Relaxed structures from a DFT study of a neutral Ge atom on Ga's site in clean GaN(11-20)

They can include metastable forms and reference structures, such as a clean host or a free molecule. Learned potentials proposed many of the starting structures, and made any amorphous part.

A slab (Ga63GeH16N64, net moment 1 μB), relaxed in r2SCAN+rVV10 with the first 32 atoms held:
144
Lattice="11.0051 0 0 0 10.3482 0 0 0 25" pbc="T T F"
H 1.093 2.071 6
H 6.595 2.071 6
H 4.41 4.658 6
H 9.912 4.658 6
H 1.093 7.245 6
H 6.595 7.245 6
H 4.41 9.832 6
H 9.912 9.832 6
H 4.145 2.281 6.458
H 9.648 2.281 6.458
H 1.357 4.868 6.458
H 6.86 4.868 6.458
H 4.145 7.455 6.458
H 9.648 7.455 6.458
H 1.357 10.042 6.458
H 6.86 10.042 6.458
Ga 3.668 0 7.284
Ga 9.171 0 7.284
N 3.668 1.949 7.284
N 9.171 1.949 7.284
Ga 1.834 2.587 7.284
Ga 7.337 2.587 7.284
N 1.834 4.536 7.284
N 7.337 4.536 7.284
Ga 3.668 5.174 7.284
Ga 9.171 5.174 7.284
N 3.668 7.123 7.284
N 9.171 7.123 7.284
Ga 1.834 7.761 7.284
Ga 7.337 7.761 7.284
N 1.834 9.71 7.284
N 7.337 9.71 7.284
Ga 0.895 0.028 8.866
Ga 6.394 0.026 8.865
N 0.94 1.973 8.893
N 6.438 1.973 8.901
Ga 4.606 2.619 8.866
Ga 10.116 2.617 8.863
N 4.566 4.562 8.891
N 10.068 4.561 8.891
Ga 0.895 5.204 8.866
Ga 6.395 5.206 8.863
N 0.937 7.148 8.89
N 6.439 7.15 8.891
Ga 4.607 7.79 8.866
Ga 10.113 7.79 8.865
N 4.566 9.736 8.89
N 10.069 9.736 8.89
N 9.18 1.974 10.45
N 1.825 4.561 10.45
N 7.329 4.563 10.448
N 3.678 7.151 10.449
N 9.18 7.153 10.449
Ga 3.66 0.023 10.474
Ga 9.164 0.022 10.473
N 3.686 1.975 10.457
Ga 1.842 2.613 10.478
Ga 7.358 2.622 10.463
Ga 3.658 5.203 10.473
Ga 9.165 5.206 10.473
Ga 1.842 7.787 10.474
Ga 7.345 7.785 10.474
N 1.825 9.738 10.45
N 7.326 9.741 10.452
Ga 10.093 2.62 12.037
Ga 6.409 5.194 12.042
Ga 0.915 0.02 12.052
Ga 6.419 0.002 12.055
N 0.909 1.972 12.059
N 6.455 1.99 12.101
Ga 4.572 2.62 12.059
N 4.582 4.559 12.052
N 10.082 4.56 12.053
Ga 0.918 5.2 12.052
N 0.918 7.148 12.051
N 6.426 7.135 12.053
Ga 4.588 7.782 12.051
Ga 10.091 7.781 12.052
N 4.587 9.738 12.052
N 10.081 9.738 12.057
N 3.668 1.968 13.632
N 9.111 1.986 13.634
N 7.334 4.493 13.633
N 1.838 4.558 13.629
N 3.669 7.147 13.629
N 9.166 7.13 13.631
N 1.834 9.73 13.63
N 7.336 9.72 13.628
Ga 3.668 0.016 13.655
Ga 1.831 2.611 13.655
Ge 7.334 2.61 13.656
Ga 3.672 5.199 13.66
Ga 9.187 5.187 13.662
Ga 1.833 7.779 13.653
Ga 7.334 7.765 13.657
Ga 9.165 10.345 13.656
Ga 0.911 0.017 15.218
N 0.915 1.968 15.224
N 6.461 1.981 15.172
Ga 4.579 2.616 15.222
Ga 10.095 2.617 15.248
N 4.582 4.554 15.226
N 10.086 4.556 15.234
Ga 0.923 5.194 15.226
N 0.92 7.145 15.226
N 6.429 7.129 15.22
Ga 4.593 7.776 15.223
Ga 10.087 7.773 15.227
N 4.583 9.735 15.228
N 10.075 9.733 15.228
Ga 6.42 10.343 15.221
Ga 6.41 5.188 15.294
N 9.176 1.948 16.834
N 3.682 1.955 16.814
N 1.858 4.545 16.816
N 7.341 4.545 16.835
N 3.661 7.13 16.808
N 9.17 7.126 16.826
N 1.834 9.717 16.814
N 7.339 9.703 16.81
Ga 3.653 0.01 16.88
Ga 9.148 0.002 16.883
Ga 1.865 2.604 16.875
Ga 7.372 2.63 16.91
Ga 3.698 5.189 16.905
Ga 9.142 5.18 16.896
Ga 7.335 7.738 16.895
Ga 1.852 7.77 16.869
Ga 0.743 0.123 18.207
Ga 6.218 0.092 18.198
Ga 10.282 2.717 18.223
Ga 4.77 2.752 18.227
Ga 0.766 5.304 18.205
Ga 4.769 7.864 18.206
Ga 10.263 7.881 18.216
N 0.943 1.931 18.408
N 6.41 1.9 18.364
N 4.596 4.549 18.426
N 10.107 4.525 18.41
N 0.934 7.118 18.411
N 6.423 7.114 18.416
N 4.546 9.681 18.416
N 10.08 9.695 18.414
Ga 6.406 5.224 18.573

A slab (Ga63GeH16N64, net moment 1 μB), relaxed in r2SCAN+rVV10 with the first 32 atoms held:
144
Lattice="11.0051 0 0 0 10.3482 0 0 0 25" pbc="T T F"
H 1.093 2.071 6
H 6.595 2.071 6
H 4.41 4.658 6
H 9.912 4.658 6
H 1.093 7.245 6
H 6.595 7.245 6
H 4.41 9.832 6
H 9.912 9.832 6
H 4.145 2.281 6.458
H 9.648 2.281 6.458
H 1.357 4.868 6.458
H 6.86 4.868 6.458
H 4.145 7.455 6.458
H 9.648 7.455 6.458
H 1.357 10.042 6.458
H 6.86 10.042 6.458
Ga 3.668 0 7.284
Ga 9.171 0 7.284
N 3.668 1.949 7.284
N 9.171 1.949 7.284
Ga 1.834 2.587 7.284
Ga 7.337 2.587 7.284
N 1.834 4.536 7.284
N 7.337 4.536 7.284
Ga 3.668 5.174 7.284
Ga 9.171 5.174 7.284
N 3.668 7.123 7.284
N 9.171 7.123 7.284
Ga 1.834 7.761 7.284
Ga 7.337 7.761 7.284
N 1.834 9.71 7.284
N 7.337 9.71 7.284
Ga 0.895 0.029 8.868
Ga 6.398 0.027 8.868
N 0.938 1.976 8.89
N 6.442 1.979 8.893
Ga 4.607 2.61 8.867
Ga 10.112 2.611 8.868
N 4.568 4.557 8.889
N 10.058 4.559 8.896
Ga 0.895 5.201 8.87
Ga 6.384 5.209 8.854
N 0.937 7.145 8.889
N 6.437 7.146 8.889
Ga 4.605 7.797 8.864
Ga 10.114 7.792 8.865
N 4.568 9.739 8.89
N 10.068 9.736 8.89
N 9.176 1.977 10.449
N 3.679 7.148 10.445
N 9.181 7.147 10.448
N 1.828 9.736 10.447
Ga 3.661 0.023 10.478
Ga 9.165 0.022 10.479
N 3.681 1.978 10.453
Ga 1.841 2.608 10.48
Ga 7.345 2.59 10.483
N 1.837 4.56 10.452
N 7.299 4.579 10.496
Ga 3.659 5.206 10.461
Ga 9.182 5.206 10.486
Ga 1.838 7.788 10.476
Ga 7.355 7.783 10.462
N 7.326 9.724 10.451
N 4.645 4.575 12.047
N 0.921 7.144 12.049
N 6.423 7.078 12.045
Ga 0.916 0.021 12.055
Ga 6.417 0.012 12.057
N 0.921 1.969 12.052
N 6.425 1.963 12.051
Ga 4.595 2.586 12.058
Ga 10.094 2.603 12.059
N 10.088 4.554 12.051
Ga 0.921 5.197 12.056
Ge 6.42 5.191 12.057
Ga 4.569 7.78 12.055
Ga 10.096 7.787 12.057
N 4.587 9.72 12.05
N 10.085 9.733 12.051
N 3.674 1.969 13.629
N 9.167 1.967 13.632
N 1.85 4.55 13.62
N 7.306 4.571 13.575
N 3.67 7.138 13.629
N 9.172 7.136 13.627
N 1.836 9.727 13.63
N 7.334 9.711 13.624
Ga 3.67 0.014 13.661
Ga 9.17 0.012 13.659
Ga 1.836 2.599 13.659
Ga 7.333 2.586 13.661
Ga 3.671 5.196 13.684
Ga 9.185 5.193 13.656
Ga 1.831 7.778 13.658
Ga 7.345 7.769 13.68
Ga 0.91 0.015 15.225
Ga 6.415 0.008 15.23
N 0.928 1.965 15.231
N 6.432 1.961 15.225
Ga 4.594 2.596 15.238
Ga 10.093 2.598 15.233
N 4.582 4.545 15.227
N 10.08 4.548 15.219
Ga 0.92 5.183 15.225
N 0.923 7.135 15.224
N 6.423 7.133 15.223
Ga 4.59 7.778 15.232
Ga 10.092 7.772 15.231
N 4.576 9.727 15.229
N 10.077 9.723 15.229
Ga 6.404 5.191 15.286
N 3.675 1.949 16.829
N 9.173 1.941 16.829
N 1.854 4.538 16.813
N 7.342 4.532 16.811
N 3.66 7.121 16.811
N 9.169 7.117 16.821
N 1.832 9.708 16.819
N 7.337 9.695 16.816
Ga 3.651 0.006 16.888
Ga 1.863 2.595 16.884
Ga 7.353 2.605 16.893
Ga 3.693 5.178 16.91
Ga 9.14 5.168 16.887
Ga 7.337 7.738 16.901
Ga 1.852 7.763 16.875
Ga 9.146 10.346 16.883
Ga 0.738 0.117 18.212
Ga 6.224 0.094 18.208
Ga 4.776 2.735 18.238
Ga 10.27 2.707 18.217
Ga 0.759 5.295 18.203
Ga 4.772 7.856 18.209
Ga 10.26 7.872 18.215
N 0.932 1.926 18.413
N 6.423 1.9 18.397
N 4.6 4.536 18.423
N 10.1 4.517 18.402
N 0.93 7.108 18.411
N 6.425 7.099 18.413
N 4.552 9.673 18.416
N 10.077 9.685 18.414
Ga 6.405 5.211 18.543
